Relaxed structures from a DFT study of these cases:
- an In vacancy with added H near the interface of amorphous HfO2 on amorphous In2O3
- an In vacancy near the interface of amorphous HfO2 on amorphous In2O3

They can include metastable forms and reference structures, such as a clean host or a free molecule. Learned potentials proposed many of the starting structures, and made any amorphous part.

A periodic cell (Hf40In51O158, charge +3), relaxed in HSE06:
249
Lattice="11 0 0 0 11 0 0 0 26.2338" pbc="T T T"
O 10.886 9.466 0.073
O 0.014 4.465 0.167
Hf 5.276 5.477 0.17
Hf 7.72 8.216 0.312
O 5.807 9.478 0.285
O 9.495 7.233 0.398
O 1.102 0.781 0.535
In 9.776 0.198 0.565
O 7.692 0.853 0.654
O 3.713 6.527 0.722
In 1.601 5.692 0.855
O 2.72 3.646 0.984
In 0.715 2.853 1.302
O 2.774 9.587 1.27
In 5.738 0.364 1.378
In 4.418 8.333 1.528
O 3.777 1.242 1.578
O 8.646 9.495 1.731
O 9.896 1.913 1.81
In 7.953 2.843 1.929
O 5.545 4.768 2.014
O 6.597 7.562 2.014
In 10.581 8.448 2.029
O 1.171 7.166 2.392
In 2.132 0.17 2.486
O 6.085 2.114 2.547
In 4.192 3.142 2.593
O 0.754 4.587 2.67
O 8.275 4.661 3.104
O 0.225 10.202 3.19
O 1.312 1.935 3.263
O 5.685 10.239 3.263
In 6.601 5.96 3.394
In 7.479 9.048 3.446
O 4.16 7.678 3.529
In 10.175 5.521 3.66
O 9.55 7.583 3.738
In 10.277 1.416 3.861
O 8.243 1.886 3.944
In 2.381 6.606 3.959
O 3.339 4.621 4.096
In 6.351 0.972 4.497
In 1.449 3.652 4.496
O 4.324 2.128 4.566
O 2.675 10.623 4.562
O 10.326 3.419 4.8
O 6.942 7.523 4.867
In 4.249 9.194 4.939
O 7.851 10.326 5.051
In 8.213 3.644 5.196
O 0.87 5.667 5.191
In 0.823 9.709 5.162
O 6.314 4.955 5.259
O 2.257 8.115 5.52
O 10.734 0.575 5.713
In 4.622 3.867 5.7
O 9.043 5.574 5.697
In 8.902 7.627 5.823
In 3.207 1.044 6.079
O 6.777 2.401 6.09
O 5.083 10.837 6.105
O 1.838 2.731 6.362
O 10.327 9.003 6.519
In 9.024 10.735 6.663
In 6.107 6.489 6.764
In 10.707 4.984 6.851
O 4.671 8.153 6.921
O 4.213 5.453 7.104
In 2.77 7.007 7.254
O 4.229 2.56 7.395
In 0.359 1.73 7.505
O 9.764 3.207 7.546
O 7.392 8.09 7.521
O 1.938 0.069 7.592
In 6.056 1.642 7.818
In 5.839 9.661 7.792
O 1.554 5.206 7.987
O 7.459 0.027 8.06
O 10.061 6.528 8.149
O 10.173 0.245 8.423
In 2.89 3.739 8.469
O 7.175 5.46 8.55
In 0.404 9.462 8.626
O 1.632 7.823 8.712
O 4.807 0.196 8.943
In 8.402 7.215 9.142
O 1.489 2.322 9.342
In 8.685 3.605 9.298
O 6.678 2.689 9.511
In 2.735 0.521 9.564
In 0.593 6.125 9.63
O 9.638 8.981 9.7
In 8.704 10.97 10.014
O 4.012 4.293 10.099
In 5.971 4.71 10.055
O 10.242 4.595 10.176
O 1.509 10.101 10.392
O 9.271 2.022 10.669
In 5.652 1.108 10.82
O 6.826 10.409 10.866
O 3.376 7.209 10.959
O 4.756 7.529 11.032
In 0.279 2.954 11.095
O 7.973 7.459 11.112
O 3.665 1.319 11.26
O 1.519 4.761 11.444
O 0.456 7.213 11.407
O 7.459 4.564 11.521
O 5.371 6.342 11.514
In 9.723 8.399 11.806
In 1.98 8.669 11.78
In 3.457 5.222 11.969
O 9.139 10.405 12.063
O 6.676 1.544 12.54
In 8.269 2.891 12.504
O 0.963 1.666 12.72
In 7.428 6.319 12.71
O 10.209 3.766 12.923
In 0.081 5.617 12.864
In 3.033 2.194 13.05
In 7.235 10.578 13.025
O 4.458 3.72 13.1
O 0.396 9.116 13.242
O 9.406 6.953 13.395
O 3.296 9.043 13.356
In 10.411 10.924 13.576
O 6.306 8.687 13.729
O 3.537 6.227 13.877
O 9.298 1.641 14.012
O 1.674 3.912 14.145
O 7.329 3.593 14.37
O 6.24 6.14 14.434
O 3.714 0.896 14.497
Hf 0.178 2.673 14.564
Hf 4.425 7.934 14.583
O 9.073 9.478 14.656
In 2.295 10.328 14.707
Hf 5.439 4.141 14.839
O 0.643 6.316 14.766
O 7.028 0.326 15.062
O 0.646 0.565 15.15
Hf 10.448 7.981 15.172
O 6.488 8.577 15.174
Hf 2.369 5.45 15.446
Hf 8.034 2.145 15.656
O 9.751 3.553 15.74
O 1.239 8.802 15.714
O 3.624 3.851 15.873
O 3.934 9.625 15.975
Hf 4.978 0.578 16.139
O 9.066 6.38 16.126
O 5.931 2.51 16.221
O 3.466 7.109 16.233
Hf 7.124 6.734 16.354
Hf 8.159 10.009 16.456
O 9.281 0.716 16.596
O 0.999 2.508 16.553
O 5.782 5.214 16.648
O 9.863 8.846 16.989
Hf 9.379 4.694 17.312
Hf 0.235 0.843 17.388
O 1.847 5.075 17.368
O 7.163 8.37 17.414
Hf 2.415 8.501 17.351
O 6.351 10.812 17.411
O 3.639 1.093 17.492
O 8.071 3.153 17.536
Hf 2.645 3.131 17.621
O 1.443 10.301 17.94
Hf 6.306 3.935 18.056
O 7.637 5.614 18.222
O 0.862 7.457 18.167
O 4.475 3.332 18.546
O 10.666 4.468 18.754
O 8.533 10.132 18.775
O 1.566 1.667 18.899
O 10.135 1.519 18.993
Hf 10.236 8.597 19.033
O 3.348 9.006 19.109
Hf 6.54 9.647 19.053
Hf 2.986 0.109 19.331
Hf 1.304 5.809 19.372
O 2.187 3.875 19.591
O 5.853 7.854 19.563
O 3.214 6.269 19.681
O 9.002 7.302 19.838
O 5.017 10.792 19.819
Hf 0.271 2.917 20.087
O 6.144 4.481 20.095
Hf 7.135 6.42 20.299
Hf 8.944 0.522 20.353
O 10.538 10.023 20.406
O 7.221 1.783 20.545
Hf 4.123 3.62 20.512
O 0.435 7.564 20.661
Hf 4.044 7.676 20.656
O 3.669 1.658 20.794
O 7.172 10.187 21.001
O 0.349 4.954 21.136
O 2.107 10.604 21.1
O 9.618 2.423 21.269
O 8.485 5.127 21.277
Hf 5.676 0.734 21.508
O 5.474 6.634 21.67
Hf 7.479 3.467 21.793
O 1.15 2.47 21.905
Hf 9.907 6.574 21.872
O 3.224 4.647 21.951
O 7.83 7.528 22.037
Hf 0.861 9.234 21.951
O 5.407 2.816 22.114
O 2.742 8.005 22.178
O 9.154 0.124 22.324
Hf 2.523 1.015 22.691
O 9.995 8.529 22.748
O 4.29 10.865 22.691
Hf 8.012 9.518 22.892
Hf 1.314 4.407 22.966
O 0.733 0.261 23.212
Hf 10.23 1.671 23.159
O 6.502 4.729 23.215
O 0.515 6.378 23.286
O 8.217 2.702 23.45
O 6.761 0.242 23.489
Hf 6.607 6.716 23.538
Hf 4.444 4.321 23.577
O 6.154 8.751 23.658
O 3 2.726 23.788
O 10.75 3.531 23.866
O 9.043 6.255 23.968
O 1.156 8.894 24.006
Hf 2.609 7.226 24.147
O 4.674 6.29 24.259
O 2.54 5.17 24.38
Hf 4.997 10.227 24.512
O 2.995 0.324 24.782
Hf 10.431 7.806 24.8
O 8.543 8.989 24.848
O 9.39 1.04 24.933
Hf 7.42 1.677 25.027
O 3.551 8.825 25.024
In 9.394 4.551 25.157
O 5.428 1.048 25.52
O 4.929 3.766 25.477
O 6.804 6.587 25.678
O 1.252 7.239 25.727
Hf 1.838 9.951 25.728
In 3.483 2.135 25.839
O 7.883 3.471 26.1

A periodic cell (Hf40In51O158, charge +3), relaxed in HSE06:
249
Lattice="11 0 0 0 11 0 0 0 26.2338" pbc="T T T"
O 10.908 9.472 0.081
O 0.06 4.493 0.164
Hf 5.267 5.511 0.169
Hf 7.738 8.235 0.31
O 5.828 9.492 0.28
O 9.509 7.234 0.393
O 1.117 0.794 0.541
In 9.8 0.211 0.575
O 7.71 0.873 0.667
O 3.743 6.583 0.778
In 1.639 5.727 0.901
O 2.757 3.683 0.985
In 0.747 2.872 1.299
O 2.812 9.611 1.269
In 5.752 0.393 1.374
O 3.799 1.274 1.574
In 4.463 8.384 1.622
O 8.687 9.506 1.713
O 9.921 1.935 1.808
In 7.98 2.87 1.934
O 5.593 4.794 1.997
O 6.62 7.6 2.021
In 10.622 8.463 2.047
O 1.223 7.196 2.442
In 2.167 0.19 2.493
O 6.109 2.144 2.551
In 4.217 3.195 2.586
O 0.801 4.597 2.658
O 8.336 4.693 3.081
O 0.276 10.203 3.197
O 5.706 10.264 3.222
O 1.343 1.96 3.263
In 6.682 5.988 3.357
In 7.507 9.099 3.424
O 4.215 7.78 3.637
In 10.238 5.527 3.662
O 9.583 7.573 3.728
In 10.308 1.466 3.861
O 8.276 1.953 3.956
In 2.445 6.68 4.031
O 3.383 4.715 4.114
In 6.365 1.026 4.469
O 4.268 2.238 4.521
In 1.526 3.687 4.487
O 2.716 10.65 4.559
O 10.385 3.458 4.789
O 7.015 7.592 4.861
O 7.917 10.417 4.941
In 4.329 9.296 5.071
In 8.249 3.682 5.21
O 6.367 5.043 5.208
O 0.906 5.696 5.19
In 0.892 9.74 5.18
O 2.332 8.162 5.622
O 10.763 0.579 5.685
In 4.713 3.917 5.7
O 9.098 5.565 5.725
In 8.976 7.602 5.818
O 5.122 0.035 6.043
In 3.216 1.111 6.044
O 6.713 2.53 6.047
O 1.819 2.759 6.387
O 10.372 8.995 6.501
In 6.103 6.636 6.624
In 9.053 10.722 6.585
In 10.789 4.939 6.844
O 4.326 5.57 7.067
O 4.77 8.319 7.074
In 2.87 7.06 7.345
O 4.243 2.619 7.366
O 1.931 0.057 7.539
In 0.365 1.676 7.492
O 9.803 3.155 7.505
O 7.476 7.941 7.579
In 6.004 1.519 7.677
O 7.502 0.034 7.91
O 1.644 5.209 7.997
O 10.197 6.513 8.129
In 6.03 9.52 8.315
O 10.196 0.162 8.395
In 2.862 3.657 8.476
O 7.349 5.195 8.645
In 0.376 9.359 8.6
O 1.708 7.813 8.815
O 4.706 0.174 8.865
In 8.486 6.982 9.144
In 8.669 3.506 9.232
O 1.479 2.26 9.361
In 2.686 0.441 9.534
O 6.638 2.484 9.473
In 0.656 6.055 9.659
O 9.645 8.87 9.69
In 8.715 10.873 9.922
In 5.966 4.512 10.017
O 3.991 4.211 10.106
O 10.24 4.536 10.112
O 6.764 10.07 10.261
O 1.424 10.077 10.416
O 9.271 1.925 10.632
In 5.672 0.844 10.692
O 3.398 7.157 11.032
In 0.244 2.934 11.068
O 8.001 7.287 11.092
O 4.788 7.453 11.116
O 3.699 1.099 11.259
O 0.468 7.138 11.442
O 7.397 4.377 11.539
O 1.52 4.702 11.452
O 5.389 6.226 11.498
In 9.699 8.303 11.774
In 1.946 8.626 11.763
In 3.468 5.157 11.975
O 9.035 10.307 12.006
O 6.769 1.137 12.374
In 8.217 2.704 12.453
O 0.956 1.627 12.702
In 7.462 6.143 12.681
O 10.155 3.696 12.888
In 0.09 5.539 12.92
In 3.07 2.047 12.966
O 4.403 3.62 13.104
O 0.296 9.085 13.232
In 7.373 10.412 13.314
O 9.401 6.897 13.404
O 3.192 9.024 13.388
In 10.477 10.969 13.37
O 6.216 8.614 13.715
O 3.619 6.138 13.933
O 9.253 1.552 13.993
O 1.537 3.974 14.172
O 7.198 3.384 14.273
O 6.368 6.004 14.436
O 3.698 0.883 14.535
Hf 0.128 2.65 14.567
Hf 4.335 7.941 14.607
O 8.934 9.48 14.653
Hf 5.39 4.125 14.835
O 0.652 6.383 14.77
In 2.258 10.347 14.763
O 0.583 0.551 15.111
Hf 10.416 8.004 15.134
O 6.968 0.334 15.167
O 6.365 8.508 15.171
Hf 2.334 5.436 15.471
Hf 7.997 2.144 15.681
O 9.682 3.55 15.704
O 1.196 8.823 15.723
O 3.572 3.824 15.873
O 3.891 9.627 16.011
O 9.068 6.381 16.141
Hf 4.951 0.575 16.192
O 3.391 7.114 16.246
O 5.898 2.523 16.278
Hf 7.114 6.715 16.347
Hf 8.149 10.023 16.537
O 9.256 0.733 16.619
O 0.953 2.492 16.553
O 5.734 5.223 16.647
O 9.851 8.872 16.975
Hf 9.363 4.693 17.316
Hf 0.199 0.837 17.404
O 1.804 5.056 17.38
O 7.143 8.365 17.407
Hf 2.359 8.502 17.374
O 3.61 1.093 17.533
O 8.048 3.16 17.538
O 6.311 10.803 17.475
Hf 2.607 3.12 17.639
O 1.412 10.301 17.955
Hf 6.271 3.942 18.051
O 7.621 5.606 18.209
O 0.819 7.444 18.175
O 4.436 3.354 18.549
O 10.636 4.46 18.769
O 8.515 10.123 18.78
O 1.535 1.664 18.909
O 10.111 1.514 19.005
Hf 10.209 8.59 19.037
O 3.304 8.999 19.125
Hf 6.516 9.622 19.089
Hf 2.962 0.1 19.36
Hf 1.274 5.802 19.393
O 5.823 7.825 19.549
O 2.159 3.87 19.607
O 3.184 6.266 19.678
O 8.966 7.305 19.829
O 4.988 10.747 19.866
Hf 0.251 2.913 20.105
O 6.127 4.475 20.097
Hf 7.117 6.41 20.313
Hf 8.927 0.519 20.369
O 10.521 10.011 20.408
Hf 4.106 3.611 20.522
O 7.204 1.772 20.551
O 0.409 7.551 20.668
Hf 4.023 7.664 20.658
O 3.658 1.651 20.798
O 7.172 10.178 21.011
O 2.08 10.612 21.122
O 0.334 4.949 21.155
O 9.6 2.42 21.277
O 8.476 5.121 21.274
Hf 5.666 0.726 21.532
O 5.463 6.644 21.679
Hf 7.47 3.46 21.796
O 1.135 2.467 21.92
Hf 9.893 6.564 21.895
O 3.217 4.651 21.952
O 7.825 7.523 22.041
Hf 0.848 9.224 21.959
O 5.395 2.812 22.122
O 2.72 8 22.174
O 9.158 0.121 22.332
Hf 2.514 1.015 22.719
O 4.279 10.863 22.707
O 9.992 8.525 22.755
Hf 8.015 9.518 22.903
Hf 1.312 4.406 22.985
O 0.729 0.27 23.248
Hf 10.225 1.676 23.173
O 6.497 4.734 23.205
O 0.505 6.376 23.305
O 8.208 2.693 23.446
O 6.759 0.241 23.486
Hf 4.442 4.331 23.582
Hf 6.613 6.717 23.552
O 6.166 8.751 23.67
O 2.988 2.741 23.795
O 10.739 3.538 23.877
O 9.032 6.26 23.972
O 1.157 8.897 24.009
Hf 2.611 7.237 24.153
O 4.679 6.301 24.273
O 2.55 5.183 24.379
Hf 5.01 10.23 24.529
O 3.008 0.341 24.798
Hf 10.445 7.816 24.814
O 9.393 1.042 24.941
O 8.563 9.005 24.853
Hf 7.43 1.692 25.041
O 3.556 8.838 25.004
In 9.42 4.584 25.191
O 5.444 1.065 25.517
O 4.939 3.785 25.475
O 6.815 6.599 25.688
O 1.273 7.252 25.743
Hf 1.857 9.959 25.739
In 3.501 2.153 25.846
O 7.911 3.481 26.099

A periodic cell (Hf40In51O158, charge +2, net moment 1 μB), relaxed in HSE06:
249
Lattice="11 0 0 0 11 0 0 0 26.2338" pbc="T T T"
O 9.513 7.142 0.235
Hf 7.686 8.132 0.25
O 5.789 9.422 0.295
O 0.021 4.547 0.421
Hf 5.706 5.428 0.394
In 1.843 5.641 0.439
O 3.98 6.356 0.489
O 1.016 0.884 0.565
In 9.803 0.252 0.652
O 7.722 0.908 0.779
O 2.732 3.668 0.989
O 2.679 9.751 1.05
In 4.093 8.291 1.186
In 5.747 0.315 1.449
In 0.777 2.923 1.454
O 3.81 1.28 1.635
O 6.722 6.991 1.663
O 8.621 9.296 1.715
In 10.749 8.252 1.836
O 9.901 1.968 1.945
O 1.556 7.177 1.921
In 7.937 2.822 2.119
O 5.671 4.515 2.166
In 2.114 0.159 2.446
O 6.137 1.964 2.751
In 4.224 3.043 2.755
O 1.092 4.723 2.97
O 8.43 4.653 3.009
O 0.243 10.08 2.97
O 4.248 7.61 3.149
O 1.404 1.945 3.294
O 5.691 10.178 3.267
In 7.421 9.054 3.354
In 6.725 5.78 3.456
In 2.503 6.374 3.577
O 10.123 7.382 3.726
In 10.265 5.253 3.752
In 10.327 1.465 3.935
O 3.574 4.518 4.178
O 8.275 1.952 4.271
O 2.685 10.484 4.471
In 6.347 0.877 4.644
O 7.229 7.437 4.565
O 4.306 1.992 4.737
In 1.678 3.554 4.72
O 10.502 3.362 4.823
In 4.224 8.933 4.784
In 0.852 9.428 4.874
O 7.849 10.278 4.997
O 2.233 7.877 5.065
O 6.643 4.859 5.456
O 10.848 0.393 5.585
In 9.093 7.475 5.595
In 8.408 3.464 5.737
O 1.301 5.434 5.66
In 5.053 3.554 5.847
O 9.38 5.467 5.831
O 5.018 10.615 6.028
In 3.123 0.752 6.11
O 4.607 7.411 6.175
O 6.612 2.117 6.449
O 10.512 8.838 6.418
O 1.918 2.462 6.491
In 9.165 10.478 6.455
In 2.85 6.363 6.717
In 6.285 6.509 6.911
In 10.924 5.02 7.214
O 4.252 4.739 7.258
O 7.874 7.9 7.251
In 0.331 1.534 7.534
O 9.779 3.195 7.476
O 1.639 10.764 7.628
In 5.705 0.377 7.834
O 4.004 1.587 8.014
O 9.609 0.455 8.134
O 2.231 7.666 8.225
O 1.766 4.927 8.283
O 10.682 6.795 8.43
In 0.586 8.971 8.432
In 3.114 3.409 8.544
O 7.691 5.251 8.499
O 5.521 6.903 8.849
In 8.717 7.156 8.984
O 4.408 10.075 8.978
In 3.95 8.128 9.249
In 8.801 3.561 9.315
O 6.903 0.923 9.383
O 1.456 2.081 9.378
In 2.759 0.299 9.488
O 9.762 9.128 9.647
In 6.119 5.264 9.946
In 1.129 5.975 9.925
O 6.864 9.224 9.855
In 8.793 0.119 10.012
O 10.484 4.523 9.998
O 4.486 3.87 10.134
O 1.67 9.659 10.252
O 9.482 1.967 10.715
In 5.626 2.058 10.717
O 7.226 3.576 10.724
O 6.116 9.222 10.779
O 3.064 7.04 10.868
O 8.193 7.103 10.972
O 3.777 1.188 11.143
In 0.398 2.946 11.063
O 1.756 4.615 11.547
O 0.379 7.071 11.548
In 9.721 8.371 11.696
O 5.706 5.9 11.846
In 1.925 8.505 11.925
In 3.723 5.261 11.96
O 8.769 10.284 11.996
O 6.73 1.285 12.296
In 8.213 2.834 12.447
O 1.01 1.753 12.764
O 10.097 3.785 12.833
In 7.2 6.906 12.828
In 3.084 2.043 12.881
In 0.009 5.585 13.013
O 4.387 3.584 13.147
O 0.239 9.224 13.158
O 6.049 8.693 13.346
In 7.027 10.508 13.261
O 9.274 7.126 13.465
O 3.17 8.97 13.487
In 10.161 10.925 13.553
O 9.182 1.676 13.982
O 3.758 6.099 14.048
O 7.134 3.579 14.221
O 1.341 4.175 14.272
O 3.631 0.907 14.511
Hf 0.093 2.691 14.552
O 6.286 6.28 14.625
O 0.637 6.58 14.745
Hf 4.484 8.014 14.682
O 8.854 9.6 14.663
In 2.174 10.401 14.701
Hf 5.296 4.334 14.811
O 6.848 0.445 15.139
O 0.475 0.599 15.107
Hf 10.307 8.074 15.171
Hf 2.294 5.559 15.485
Hf 7.892 2.268 15.631
O 6.367 8.631 15.638
O 9.623 3.625 15.676
O 1.087 8.96 15.723
O 3.499 3.925 15.887
O 3.827 9.737 16.031
Hf 4.849 0.665 16.197
O 5.82 2.637 16.244
O 9.039 6.476 16.195
O 3.333 7.234 16.269
O 0.894 2.532 16.547
Hf 7.071 6.814 16.487
Hf 8.022 10.122 16.525
O 9.139 0.84 16.589
O 5.657 5.322 16.73
O 9.767 9.019 16.962
Hf 9.321 4.738 17.298
Hf 2.28 8.639 17.328
Hf 0.08 0.916 17.412
O 1.709 5.119 17.368
O 7.98 3.235 17.502
O 6.221 10.89 17.488
O 3.524 1.161 17.569
Hf 2.531 3.199 17.642
O 7.255 8.46 17.611
Hf 6.193 3.983 18.048
O 1.282 10.401 17.997
O 0.74 7.522 18.086
O 7.59 5.648 18.253
O 4.359 3.403 18.564
O 10.576 4.51 18.763
O 8.471 10.293 18.809
O 1.451 1.761 18.929
O 10.029 1.624 19.037
Hf 10.132 8.675 18.971
O 3.173 9.133 19.134
Hf 6.488 9.778 19.142
Hf 1.201 5.877 19.33
Hf 2.86 0.223 19.415
O 5.778 7.966 19.497
O 2.097 3.96 19.623
O 3.12 6.338 19.573
O 8.939 7.372 19.822
O 4.908 10.834 19.925
Hf 0.187 3.002 20.144
O 6.067 4.522 20.082
Hf 7.081 6.477 20.242
Hf 8.908 0.625 20.441
O 10.482 10.056 20.366
Hf 4.05 3.718 20.538
O 0.38 7.571 20.544
Hf 3.974 7.746 20.518
O 7.173 1.86 20.604
O 3.593 1.762 20.821
O 0.243 4.989 21.145
O 7.157 10.313 21.058
O 8.402 5.194 21.24
O 1.907 10.803 21.225
O 9.557 2.515 21.348
O 5.405 6.684 21.498
Hf 5.604 0.841 21.572
Hf 7.412 3.553 21.843
Hf 9.845 6.595 21.845
Hf 0.815 9.177 21.787
O 1.058 2.544 21.991
O 3.15 4.752 21.984
O 7.757 7.602 22.016
O 2.71 8.16 22.02
O 5.339 2.904 22.144
O 9.249 0.189 22.408
O 9.96 8.572 22.643
O 4.224 10.983 22.745
Hf 2.462 1.151 22.825
Hf 7.997 9.609 22.91
Hf 1.27 4.506 22.988
O 0.67 6.551 23.087
O 6.413 4.854 23.17
Hf 10.186 1.842 23.306
Hf 6.372 6.874 23.378
O 6.733 0.372 23.536
O 8.157 2.806 23.517
Hf 4.396 4.448 23.634
O 6.096 8.904 23.597
O 0.792 0.655 23.815
O 2.993 2.868 23.832
O 1.107 9.1 23.837
O 9.28 6.283 23.892
O 4.461 6.501 23.898
O 10.715 3.719 23.99
Hf 2.558 7.37 23.98
O 2.449 5.264 24.49
Hf 4.992 10.352 24.549
Hf 10.429 7.915 24.682
O 8.523 9.017 24.8
O 3.131 0.5 24.867
O 3.468 8.952 24.945
O 9.333 1.185 25.055
Hf 7.414 1.834 25.143
In 9.422 4.804 25.393
O 6.83 6.604 25.379
O 5.026 3.889 25.488
O 1.214 7.333 25.548
Hf 1.7 10.224 25.529
O 5.494 1.114 25.648
In 3.592 2.269 25.906
O 7.822 3.663 26.23
O 10.822 9.521 26.227

A periodic cell (Hf40In51O158, charge +1, net moment 2 μB), relaxed in HSE06:
249
Lattice="11 0 0 0 11 0 0 0 26.2338" pbc="T T T"
O 7.818 3.694 0.017
O 9.545 7.145 0.239
Hf 7.709 8.125 0.249
O 5.804 9.41 0.307
O 0.047 4.553 0.43
Hf 5.771 5.392 0.398
In 1.882 5.639 0.401
O 4.038 6.322 0.482
In 9.822 0.255 0.647
O 1.031 0.881 0.573
O 7.736 0.919 0.784
O 2.751 3.664 0.987
O 2.697 9.747 1.037
In 4.092 8.266 1.157
In 5.766 0.298 1.462
In 0.8 2.926 1.466
O 3.831 1.273 1.647
O 6.784 6.949 1.661
O 8.637 9.298 1.713
In 10.786 8.235 1.821
O 1.605 7.16 1.899
O 9.921 1.964 1.953
In 7.956 2.811 2.139
O 5.705 4.49 2.18
In 2.131 0.147 2.443
O 6.16 1.94 2.77
In 4.253 3.023 2.777
O 8.459 4.633 3.047
O 1.121 4.716 2.988
O 0.275 10.053 2.968
O 4.287 7.601 3.124
O 1.427 1.935 3.299
O 5.724 10.164 3.285
In 7.458 9.04 3.36
In 6.747 5.763 3.472
In 2.553 6.352 3.559
O 10.163 7.375 3.726
In 10.3 5.247 3.776
In 10.354 1.446 3.942
O 3.6 4.502 4.183
O 8.3 1.928 4.284
O 2.711 10.467 4.474
O 7.277 7.419 4.566
In 6.375 0.852 4.664
In 1.701 3.544 4.739
O 4.336 1.976 4.756
O 10.522 3.345 4.818
In 4.255 8.912 4.776
In 0.884 9.396 4.872
O 2.27 7.849 5.043
O 7.883 10.253 5.01
O 6.683 4.83 5.474
O 10.876 0.363 5.585
In 9.131 7.458 5.604
In 8.453 3.456 5.735
O 1.325 5.41 5.697
In 5.093 3.52 5.886
O 9.437 5.46 5.865
O 5.037 10.589 6.047
In 3.143 0.732 6.124
O 4.663 7.35 6.113
O 10.553 8.811 6.427
O 6.641 2.082 6.469
O 1.928 2.433 6.488
In 9.201 10.449 6.469
In 2.9 6.338 6.723
In 6.322 6.492 6.937
O 4.286 4.715 7.275
In 10.97 5.013 7.279
O 7.921 7.882 7.269
In 0.357 1.51 7.549
O 9.805 3.178 7.475
O 1.663 10.742 7.652
In 5.725 0.374 7.851
O 4.021 1.582 8.016
O 9.625 0.441 8.142
O 2.315 7.705 8.169
O 1.828 4.95 8.312
O 7.732 5.258 8.506
O 10.753 6.805 8.494
In 0.642 8.938 8.453
In 3.143 3.406 8.608
O 5.522 6.894 8.858
In 8.771 7.147 9.01
O 4.445 10.078 9.021
In 8.828 3.529 9.312
In 3.961 8.133 9.302
O 6.938 0.924 9.393
O 1.473 2.052 9.378
In 2.78 0.284 9.516
O 9.818 9.128 9.678
O 6.949 9.206 9.721
O 10.533 4.492 9.94
In 8.822 0.11 10.032
In 6.166 5.266 9.958
In 1.174 5.919 10.012
O 4.586 3.837 10.111
O 1.737 9.602 10.28
In 5.655 2.048 10.72
O 9.517 1.955 10.722
O 7.274 3.578 10.719
O 6.245 9.164 10.678
O 3.061 7.023 10.896
O 8.246 7.088 11.002
In 0.429 2.942 11.075
O 3.792 1.202 11.156
O 1.952 4.442 11.402
O 0.412 6.996 11.654
In 9.76 8.373 11.716
O 5.742 5.913 11.848
In 3.772 5.275 11.996
In 1.944 8.485 12
O 8.755 10.278 12.014
O 6.746 1.295 12.31
In 8.216 2.853 12.453
O 1.033 1.784 12.795
O 10.103 3.808 12.79
In 3.102 2.111 12.872
In 7.18 6.983 12.852
O 4.434 3.613 13.172
In 10.81 5.651 13.187
O 0.201 9.235 13.166
O 5.998 8.725 13.268
In 6.983 10.508 13.274
O 9.262 7.173 13.519
O 3.179 9.023 13.528
In 10.108 10.929 13.588
O 9.192 1.721 13.988
O 3.845 6.108 14.093
O 7.135 3.632 14.199
O 1.308 4.251 14.245
O 3.631 0.989 14.53
Hf 0.102 2.719 14.555
O 6.394 6.321 14.683
O 8.771 9.599 14.698
In 2.19 10.464 14.71
Hf 5.315 4.429 14.829
O 0.596 6.622 14.843
Hf 4.572 8.096 14.761
O 0.445 0.608 15.102
O 6.816 0.489 15.159
Hf 10.313 8.159 15.243
Hf 2.307 5.606 15.486
Hf 7.878 2.347 15.625
O 9.632 3.738 15.632
O 1.119 8.983 15.684
O 3.489 3.967 15.889
O 6.17 8.608 15.941
O 3.793 9.822 16.051
Hf 4.845 0.688 16.204
O 5.836 2.704 16.268
O 9.075 6.646 16.285
O 3.297 7.282 16.272
O 0.874 2.528 16.539
O 9.091 0.945 16.57
Hf 7.036 6.961 16.604
Hf 8.007 10.208 16.56
O 5.639 5.407 16.767
O 9.962 9.449 16.941
Hf 9.333 4.828 17.276
Hf 2.225 8.65 17.331
Hf 0.051 0.879 17.39
O 1.681 5.155 17.357
O 7.995 3.326 17.474
O 6.189 10.853 17.517
O 3.584 1.246 17.608
Hf 2.513 3.234 17.637
O 7.801 8.485 17.824
O 1.425 10.5 17.906
Hf 6.189 4.041 18.039
O 0.606 7.582 18.066
O 7.595 5.681 18.293
O 4.34 3.498 18.557
O 10.558 4.534 18.758
O 8.42 10.504 18.819
O 1.45 1.788 18.918
Hf 9.897 8.693 18.866
O 10.044 1.639 19.043
O 3.142 9.155 19.122
Hf 6.522 9.763 19.153
Hf 1.156 5.921 19.328
O 5.795 7.906 19.311
Hf 2.866 0.244 19.376
O 3.074 6.399 19.531
O 2.083 3.995 19.624
O 8.969 7.295 19.929
O 4.908 10.766 19.959
Hf 0.191 3.019 20.128
O 6.063 4.524 20.108
Hf 7.086 6.468 20.254
O 10.434 10.002 20.275
Hf 3.975 7.791 20.449
Hf 8.913 0.671 20.451
Hf 4.045 3.716 20.533
O 7.166 1.859 20.625
O 0.402 7.53 20.565
O 3.62 1.759 20.797
O 7.16 10.292 21.077
O 0.233 4.983 21.155
O 1.873 10.831 21.197
O 8.39 5.181 21.272
O 9.56 2.535 21.361
O 5.418 6.791 21.466
Hf 5.602 0.827 21.574
Hf 0.798 9.171 21.715
Hf 9.853 6.586 21.833
Hf 7.396 3.555 21.857
O 1.064 2.546 21.984
O 3.161 4.767 21.977
O 7.761 7.613 22.049
O 2.723 8.18 21.974
O 5.33 2.898 22.165
O 9.285 0.182 22.409
O 9.973 8.572 22.631
Hf 2.453 1.145 22.817
O 4.22 10.985 22.753
Hf 8.021 9.607 22.912
Hf 1.279 4.504 22.981
O 6.389 4.881 23.147
O 0.691 6.547 23.096
Hf 10.191 1.853 23.31
Hf 6.355 6.9 23.376
O 6.74 0.391 23.542
O 8.159 2.83 23.537
Hf 4.392 4.448 23.634
O 6.116 8.924 23.625
O 0.798 0.678 23.838
O 2.987 2.869 23.824
O 1.121 9.115 23.794
O 9.309 6.286 23.911
O 4.448 6.513 23.863
Hf 2.56 7.386 23.929
O 10.733 3.721 24.001
O 2.461 5.267 24.487
Hf 4.999 10.361 24.554
Hf 10.453 7.916 24.664
O 8.551 9.019 24.806
O 3.138 0.505 24.874
O 3.48 8.955 24.928
O 9.333 1.198 25.059
Hf 7.413 1.843 25.149
In 9.444 4.812 25.403
O 6.839 6.609 25.37
O 5.052 3.872 25.477
O 1.248 7.364 25.536
Hf 1.71 10.213 25.511
O 5.503 1.108 25.665
In 3.602 2.265 25.908
O 10.84 9.525 26.222
